Relaxed structures from a DFT study of a free-standing 0.57 nm diameter [111] nanowire of RuAl (Pm-3m); 10 atoms per repeat

They can include metastable forms, forms that only their symmetry keeps from distorting, and reference structures, such as a clean host or a free molecule. Many lattices were held, and may come from another functional.

A wire (5 Al and 5 Ru atoms), relaxed in PBEsol:
10
Lattice="5.1668 0 0 0 16.2 0 0 -8.1 14.0296" pbc="T F F"
Al 1.003 1.69 5.94
Al 2.954 3.965 5.854
Ru 0.339 4.053 6.159
Al 4.222 6.313 6.315
Ru 1.637 6.094 6.351
Ru 3.552 1.731 6.513
Ru 1.818 3.05 7.957
Al 4.473 3.026 8.306
Ru 2.943 5.14 8.265
Al 0.399 5.437 8.489

A wire (5 Al and 5 Ru atoms), relaxed in r2SCAN:
10
Lattice="5.1668 0 0 0 16.2 0 0 -8.1 14.0296" pbc="T F F"
Al 2.228 4.146 5.898
Al 4.155 6.393 5.952
Ru 4.836 4.043 6.134
Al 0.985 1.813 6.318
Ru 3.559 1.986 6.332
Ru 1.601 6.39 6.496
Ru 3.36 5.055 7.995
Ru 2.225 2.962 8.302
Al 0.698 5.057 8.259
Al 4.771 2.656 8.462

A wire (5 Al and 5 Ru atoms, net moment 2 μB), relaxed in r2SCAN:
10
Lattice="5.1668 0 0 0 16.2 0 0 -8.1 14.0296" pbc="T F F"
Al 2.207 4.122 5.872
Al 4.195 6.431 5.984
Ru 4.809 4.059 6.16
Al 0.951 1.796 6.34
Ru 3.524 1.983 6.315
Ru 1.639 6.381 6.453
Ru 3.392 5.066 8.015
Al 0.753 5.058 8.249
Ru 2.196 2.936 8.29
Al 4.751 2.668 8.471
